Relaxed structures from a DFT study of SiCl3CH3 adsorbed on Si-terminated MnP-type RhSi(011) (axes b < a < c)

They can include metastable forms and reference structures, such as a clean host or a free molecule. Learned potentials proposed many of the starting structures, and made any amorphous part.

A slab (CCl3H3Rh48Si49), relaxed in rev-vdW-DF2 with the first 48 atoms held:
104
Lattice="13.2151 0 0 -5.5688 11.9845 0 0 0 25" pbc="T T F"
Si 12.645 1.027 6
Si 5.431 1.414 6
Si 7.949 4.023 6
Si 0.735 4.41 6
Si 3.253 7.019 6
Si 9.255 7.406 6
Si -1.443 10.016 6
Si 4.559 10.403 6
Rh 10.353 0.718 6.726
Rh 1.421 2.201 6.726
Rh 5.657 3.714 6.726
Rh 9.94 5.197 6.726
Rh 0.961 6.71 6.726
Rh 5.244 8.194 6.726
Rh -3.735 9.707 6.726
Rh 0.548 11.19 6.726
Rh 3.475 0.243 6.992
Rh 7.711 1.756 6.992
Rh -1.221 3.239 6.992
Rh 3.015 4.752 6.992
Rh 7.298 6.235 6.992
Rh -1.681 7.748 6.992
Rh 2.602 9.231 6.992
Rh 6.838 10.744 6.992
Si 3.701 2.543 7.718
Si 9.702 2.93 7.718
Si -0.995 5.539 7.718
Si 5.006 5.926 7.718
Si 7.524 8.535 7.718
Si 0.31 8.922 7.718
Si 2.828 11.531 7.718
Si -4.386 11.918 7.718
Si 0.161 2.173 8.795
Si 6.162 2.559 8.795
Si 8.68 5.169 8.795
Si 1.466 5.556 8.795
Si 3.984 8.165 8.795
Si -3.23 8.552 8.795
Si -0.712 11.161 8.795
Si 5.289 11.548 8.795
Rh 6.848 0.35 9.521
Rh 11.084 1.863 9.521
Rh 2.152 3.346 9.521
Rh 6.388 4.859 9.521
Rh -2.544 6.343 9.521
Rh 1.692 7.856 9.521
Rh 5.975 9.339 9.521
Rh -3.004 10.852 9.521
Rh 4.222 1.396 9.732
Rh 8.441 2.918 9.727
Rh -0.475 4.392 9.732
Rh 3.746 5.915 9.731
Rh 8.047 7.389 9.729
Rh -0.95 8.912 9.732
Rh 3.35 10.383 9.729
Rh 7.569 11.907 9.731
Si 9.128 0.708 10.477
Si 1.929 1.084 10.486
Si 4.43 3.705 10.483
Si 10.442 4.08 10.496
Si -0.266 6.701 10.484
Si 5.752 7.079 10.482
Si 8.254 9.697 10.485
Si 1.057 10.073 10.484
Si 5.622 0.475 11.663
Si 11.717 0.807 11.664
Si 0.926 3.47 11.663
Si 7.022 3.803 11.66
Si 9.45 6.468 11.663
Si 2.324 6.798 11.663
Si 4.753 9.463 11.663
Si -2.373 9.794 11.665
Rh 3.325 0.18 12.271
Rh 7.719 1.589 12.256
Rh -1.374 3.178 12.271
Rh 3.025 4.586 12.267
Rh 7.146 6.176 12.258
Rh -1.671 7.583 12.271
Rh 2.452 9.168 12.266
Rh 6.847 10.58 12.268
Rh 0.726 1.179 12.511
Rh 5.028 2.653 12.509
Rh 9.243 4.179 12.529
Rh 0.333 5.648 12.505
Rh 4.549 7.173 12.507
Rh 8.848 8.643 12.507
Rh -0.147 10.168 12.508
Rh 4.152 11.639 12.498
Si 9.947 1.958 13.041
Si 2.722 2.356 13.046
Si 5.25 4.961 13.037
Si -1.963 5.352 13.047
Si 0.557 7.954 13.045
Si 6.545 8.349 13.048
Si -4.141 10.949 13.047
Si 1.852 11.343 13.041
H 6.596 1.882 15.09
Cl 8.336 4.677 15.646
C 6.597 2.031 16.183
Cl 9.814 1.755 16.26
H 5.721 2.638 16.459
H 6.528 1.053 16.681
Si 8.145 2.903 16.679
Cl 8.176 3.318 18.686

A slab (CCl3H3Rh48Si49), relaxed in rev-vdW-DF2 with the first 48 atoms held:
104
Lattice="13.2151 0 0 -5.5688 11.9845 0 0 0 25" pbc="T T F"
Si 12.645 1.027 6
Si 5.431 1.414 6
Si 7.949 4.023 6
Si 0.735 4.41 6
Si 3.253 7.019 6
Si 9.255 7.406 6
Si -1.443 10.016 6
Si 4.559 10.403 6
Rh 10.353 0.718 6.726
Rh 1.421 2.201 6.726
Rh 5.657 3.714 6.726
Rh 9.94 5.197 6.726
Rh 0.961 6.71 6.726
Rh 5.244 8.194 6.726
Rh -3.735 9.707 6.726
Rh 0.548 11.19 6.726
Rh 3.475 0.243 6.992
Rh 7.711 1.756 6.992
Rh -1.221 3.239 6.992
Rh 3.015 4.752 6.992
Rh 7.298 6.235 6.992
Rh -1.681 7.748 6.992
Rh 2.602 9.231 6.992
Rh 6.838 10.744 6.992
Si 3.701 2.543 7.718
Si 9.702 2.93 7.718
Si -0.995 5.539 7.718
Si 5.006 5.926 7.718
Si 7.524 8.535 7.718
Si 0.31 8.922 7.718
Si 2.828 11.531 7.718
Si -4.386 11.918 7.718
Si 0.161 2.173 8.795
Si 6.162 2.559 8.795
Si 8.68 5.169 8.795
Si 1.466 5.556 8.795
Si 3.984 8.165 8.795
Si -3.23 8.552 8.795
Si -0.712 11.161 8.795
Si 5.289 11.548 8.795
Rh 6.848 0.35 9.521
Rh 11.084 1.863 9.521
Rh 2.152 3.346 9.521
Rh 6.388 4.859 9.521
Rh -2.544 6.343 9.521
Rh 1.692 7.856 9.521
Rh 5.975 9.339 9.521
Rh -3.004 10.852 9.521
Rh 4.223 1.395 9.731
Rh 8.442 2.919 9.73
Rh -0.473 4.392 9.731
Rh 3.744 5.913 9.728
Rh 8.045 7.389 9.731
Rh -0.95 8.912 9.731
Rh 3.351 10.385 9.73
Rh 7.569 11.909 9.731
Si 9.127 0.709 10.482
Si 1.93 1.085 10.486
Si 4.432 3.704 10.482
Si 10.449 4.08 10.485
Si -0.265 6.701 10.484
Si 5.744 7.077 10.494
Si 8.252 9.699 10.482
Si 1.057 10.074 10.481
Si 5.621 0.477 11.662
Si 11.717 0.805 11.665
Si 0.93 3.472 11.664
Si 7.02 3.799 11.66
Si 9.447 6.465 11.663
Si 2.327 6.8 11.66
Si 4.755 9.464 11.665
Si -2.372 9.797 11.664
Rh 3.323 0.181 12.271
Rh 7.721 1.59 12.266
Rh -1.371 3.177 12.269
Rh 3.028 4.589 12.262
Rh 7.145 6.169 12.262
Rh -1.671 7.583 12.265
Rh 2.451 9.172 12.262
Rh 6.849 10.579 12.27
Rh 0.727 1.181 12.51
Rh 5.025 2.651 12.506
Rh 9.245 4.174 12.507
Rh 0.333 5.649 12.508
Rh 4.552 7.178 12.532
Rh 8.854 8.642 12.499
Rh -0.148 10.168 12.507
Rh 4.153 11.639 12.509
Si 9.948 1.962 13.045
Si 2.723 2.359 13.048
Si 5.259 4.952 13.045
Si -1.972 5.353 13.045
Si 0.555 7.955 13.04
Si 6.562 8.344 13.043
Si -4.141 10.949 13.049
Si 1.845 11.347 13.036
H 4.43 10.366 15.046
Cl 3.498 7.134 15.673
C 4.209 10.255 16.121
Cl 6.612 8.137 16.279
H 3.14 10.459 16.285
Si 4.624 8.544 16.669
H 4.807 10.986 16.684
Cl 4.316 8.296 18.68

A slab (CCl3H3Rh48Si49), relaxed in rev-vdW-DF2 with the first 48 atoms held:
104
Lattice="13.2151 0 0 -5.5688 11.9845 0 0 0 25" pbc="T T F"
Si 12.645 1.027 6
Si 5.431 1.414 6
Si 7.949 4.023 6
Si 0.735 4.41 6
Si 3.253 7.019 6
Si 9.255 7.406 6
Si -1.443 10.016 6
Si 4.559 10.403 6
Rh 10.353 0.718 6.726
Rh 1.421 2.201 6.726
Rh 5.657 3.714 6.726
Rh 9.94 5.197 6.726
Rh 0.961 6.71 6.726
Rh 5.244 8.194 6.726
Rh -3.735 9.707 6.726
Rh 0.548 11.19 6.726
Rh 3.475 0.243 6.992
Rh 7.711 1.756 6.992
Rh -1.221 3.239 6.992
Rh 3.015 4.752 6.992
Rh 7.298 6.235 6.992
Rh -1.681 7.748 6.992
Rh 2.602 9.231 6.992
Rh 6.838 10.744 6.992
Si 3.701 2.543 7.718
Si 9.702 2.93 7.718
Si -0.995 5.539 7.718
Si 5.006 5.926 7.718
Si 7.524 8.535 7.718
Si 0.31 8.922 7.718
Si 2.828 11.531 7.718
Si -4.386 11.918 7.718
Si 0.161 2.173 8.795
Si 6.162 2.559 8.795
Si 8.68 5.169 8.795
Si 1.466 5.556 8.795
Si 3.984 8.165 8.795
Si -3.23 8.552 8.795
Si -0.712 11.161 8.795
Si 5.289 11.548 8.795
Rh 6.848 0.35 9.521
Rh 11.084 1.863 9.521
Rh 2.152 3.346 9.521
Rh 6.388 4.859 9.521
Rh -2.544 6.343 9.521
Rh 1.692 7.856 9.521
Rh 5.975 9.339 9.521
Rh -3.004 10.852 9.521
Rh 4.225 1.397 9.726
Rh 8.442 2.92 9.731
Rh -0.473 4.392 9.731
Rh 3.746 5.916 9.731
Rh 8.046 7.388 9.731
Rh -0.95 8.911 9.732
Rh 3.35 10.384 9.731
Rh 7.568 11.908 9.73
Si 9.125 0.709 10.484
Si 1.932 1.086 10.472
Si 4.43 3.706 10.485
Si 10.449 4.081 10.484
Si -0.265 6.7 10.486
Si 5.753 7.077 10.486
Si 8.251 9.696 10.483
Si 1.057 10.072 10.485
Si 5.623 0.474 11.663
Si 11.709 0.803 11.662
Si 0.929 3.473 11.667
Si 7.017 3.803 11.665
Si 9.446 6.468 11.664
Si 2.322 6.795 11.665
Si 4.75 9.463 11.665
Si -2.373 9.791 11.665
Rh 3.32 0.18 12.245
Rh 7.717 1.59 12.266
Rh -1.373 3.174 12.268
Rh 3.024 4.585 12.269
Rh 7.146 6.172 12.269
Rh -1.673 7.582 12.27
Rh 2.45 9.167 12.267
Rh 6.844 10.577 12.268
Rh 0.722 1.176 12.494
Rh 5.025 2.649 12.505
Rh 9.243 4.175 12.507
Rh 0.328 5.647 12.51
Rh 4.547 7.171 12.507
Rh 8.847 8.643 12.505
Rh -0.149 10.166 12.508
Rh 4.15 11.639 12.508
Si 9.942 1.961 13.042
Si 2.723 2.348 13.043
Si 5.248 4.956 13.049
Si -1.975 5.351 13.046
Si 0.554 7.953 13.047
Si -4.141 10.95 13.038
Si 1.846 11.343 13.046
Si 6.543 8.349 13.052
H -0.324 1.297 14.936
C -0.45 1.205 16.03
H 12.042 0.402 16.233
Cl -3.68 10.97 16.203
Cl 2.58 2.252 16.306
H -0.842 2.158 16.415
Si 1.175 0.827 16.816
Cl 1.047 0.783 18.86

A slab (CCl3H3Rh48Si49), relaxed in rev-vdW-DF2 with the first 48 atoms held:
104
Lattice="13.2151 0 0 -5.5688 11.9845 0 0 0 25" pbc="T T F"
Si 12.645 1.027 6
Si 5.431 1.414 6
Si 7.949 4.023 6
Si 0.735 4.41 6
Si 3.253 7.019 6
Si 9.255 7.406 6
Si -1.443 10.016 6
Si 4.559 10.403 6
Rh 10.353 0.718 6.726
Rh 1.421 2.201 6.726
Rh 5.657 3.714 6.726
Rh 9.94 5.197 6.726
Rh 0.961 6.71 6.726
Rh 5.244 8.194 6.726
Rh -3.735 9.707 6.726
Rh 0.548 11.19 6.726
Rh 3.475 0.243 6.992
Rh 7.711 1.756 6.992
Rh -1.221 3.239 6.992
Rh 3.015 4.752 6.992
Rh 7.298 6.235 6.992
Rh -1.681 7.748 6.992
Rh 2.602 9.231 6.992
Rh 6.838 10.744 6.992
Si 3.701 2.543 7.718
Si 9.702 2.93 7.718
Si -0.995 5.539 7.718
Si 5.006 5.926 7.718
Si 7.524 8.535 7.718
Si 0.31 8.922 7.718
Si 2.828 11.531 7.718
Si -4.386 11.918 7.718
Si 0.161 2.173 8.795
Si 6.162 2.559 8.795
Si 8.68 5.169 8.795
Si 1.466 5.556 8.795
Si 3.984 8.165 8.795
Si -3.23 8.552 8.795
Si -0.712 11.161 8.795
Si 5.289 11.548 8.795
Rh 6.848 0.35 9.521
Rh 11.084 1.863 9.521
Rh 2.152 3.346 9.521
Rh 6.388 4.859 9.521
Rh -2.544 6.343 9.521
Rh 1.692 7.856 9.521
Rh 5.975 9.339 9.521
Rh -3.004 10.852 9.521
Rh 4.221 1.396 9.732
Rh 8.442 2.919 9.731
Rh -0.472 4.393 9.729
Rh 3.746 5.916 9.732
Rh 8.046 7.387 9.729
Rh -0.95 8.911 9.731
Rh 3.35 10.384 9.732
Rh 7.568 11.906 9.727
Si 9.126 0.709 10.483
Si 1.923 1.084 10.495
Si 4.43 3.705 10.484
Si 10.449 4.083 10.482
Si -0.265 6.701 10.485
Si 5.753 7.077 10.484
Si 8.255 9.696 10.477
Si 1.056 10.072 10.486
Si 5.622 0.474 11.663
Si 11.718 0.807 11.66
Si 0.932 3.472 11.663
Si 7.02 3.802 11.663
Si 9.449 6.468 11.663
Si 2.323 6.798 11.665
Si 4.75 9.464 11.663
Si -2.37 9.796 11.664
Rh 3.322 0.182 12.27
Rh 7.721 1.59 12.267
Rh -1.373 3.18 12.258
Rh 3.026 4.587 12.271
Rh 7.148 6.173 12.266
Rh -1.672 7.584 12.269
Rh 2.452 9.169 12.271
Rh 6.846 10.578 12.257
Rh 0.725 1.184 12.528
Rh 5.03 2.652 12.505
Rh 9.245 4.177 12.507
Rh 0.329 5.647 12.507
Rh 4.549 7.172 12.508
Rh 8.848 8.644 12.499
Rh -0.147 10.167 12.511
Rh 4.155 11.641 12.509
Si 9.946 1.965 13.037
Si 2.734 2.356 13.046
Si 5.253 4.959 13.045
Si -1.974 5.354 13.048
Si 0.555 7.954 13.047
Si 6.548 8.347 13.042
Si -4.14 10.947 13.041
Si 1.849 11.345 13.046
H 5.765 10.897 15.098
Cl -0.137 1.709 15.647
C 5.768 11.052 16.191
Cl -4.231 10.769 16.254
H 4.894 11.662 16.464
H 5.696 10.076 16.693
Si 7.319 11.92 16.68
Cl 12.93 0.351 18.687

A slab (CCl3H3Rh48Si49), relaxed in rev-vdW-DF2 with the first 48 atoms held:
104
Lattice="13.2151 0 0 -5.5688 11.9845 0 0 0 25" pbc="T T F"
Si 12.645 1.027 6
Si 5.431 1.414 6
Si 7.949 4.023 6
Si 0.735 4.41 6
Si 3.253 7.019 6
Si 9.255 7.406 6
Si -1.443 10.016 6
Si 4.559 10.403 6
Rh 10.353 0.718 6.726
Rh 1.421 2.201 6.726
Rh 5.657 3.714 6.726
Rh 9.94 5.197 6.726
Rh 0.961 6.71 6.726
Rh 5.244 8.194 6.726
Rh -3.735 9.707 6.726
Rh 0.548 11.19 6.726
Rh 3.475 0.243 6.992
Rh 7.711 1.756 6.992
Rh -1.221 3.239 6.992
Rh 3.015 4.752 6.992
Rh 7.298 6.235 6.992
Rh -1.681 7.748 6.992
Rh 2.602 9.231 6.992
Rh 6.838 10.744 6.992
Si 3.701 2.543 7.718
Si 9.702 2.93 7.718
Si -0.995 5.539 7.718
Si 5.006 5.926 7.718
Si 7.524 8.535 7.718
Si 0.31 8.922 7.718
Si 2.828 11.531 7.718
Si -4.386 11.918 7.718
Si 0.161 2.173 8.795
Si 6.162 2.559 8.795
Si 8.68 5.169 8.795
Si 1.466 5.556 8.795
Si 3.984 8.165 8.795
Si -3.23 8.552 8.795
Si -0.712 11.161 8.795
Si 5.289 11.548 8.795
Rh 6.848 0.35 9.521
Rh 11.084 1.863 9.521
Rh 2.152 3.346 9.521
Rh 6.388 4.859 9.521
Rh -2.544 6.343 9.521
Rh 1.692 7.856 9.521
Rh 5.975 9.339 9.521
Rh -3.004 10.852 9.521
Rh 4.222 1.396 9.731
Rh 8.442 2.918 9.733
Rh -0.473 4.392 9.731
Rh 3.745 5.915 9.731
Rh 8.047 7.388 9.729
Rh -0.95 8.912 9.731
Rh 3.349 10.383 9.729
Rh 7.569 11.91 9.728
Si 9.129 0.704 10.493
Si 1.929 1.085 10.486
Si 4.429 3.705 10.487
Si 10.449 4.08 10.483
Si -0.266 6.701 10.483
Si 5.752 7.077 10.479
Si 8.254 9.699 10.48
Si 1.055 10.075 10.481
Si 5.621 0.479 11.662
Si 11.713 0.806 11.664
Si 0.928 3.473 11.665
Si 7.015 3.799 11.664
Si 9.445 6.467 11.663
Si 2.322 6.798 11.662
Si 4.751 9.468 11.663
Si -2.375 9.797 11.665
Rh 3.321 0.18 12.27
Rh 7.719 1.59 12.272
Rh -1.373 3.178 12.268
Rh 3.023 4.59 12.273
Rh 7.142 6.17 12.259
Rh -1.676 7.584 12.264
Rh 2.449 9.17 12.262
Rh 6.85 10.58 12.258
Rh 0.724 1.18 12.507
Rh 5.023 2.652 12.51
Rh 9.241 4.177 12.504
Rh 0.328 5.649 12.508
Rh 4.548 7.174 12.506
Rh 8.849 8.642 12.5
Rh -0.15 10.168 12.505
Rh 4.153 11.642 12.525
Si 9.945 1.97 13.044
Si 2.719 2.357 13.047
Si -1.976 5.353 13.044
Si 0.549 7.956 13.038
Si 6.551 8.346 13.038
Si 1.842 11.346 13.042
Si 5.252 4.959 13.051
Si -4.145 10.949 13.051
H 3.443 7.987 15.024
Cl 4.588 11.052 15.857
C 3.391 8.068 16.123
Cl 6.584 8.414 16.221
H 2.406 8.473 16.398
H 3.508 7.067 16.565
Si 4.729 9.189 16.718
Cl 4.687 9.416 18.755
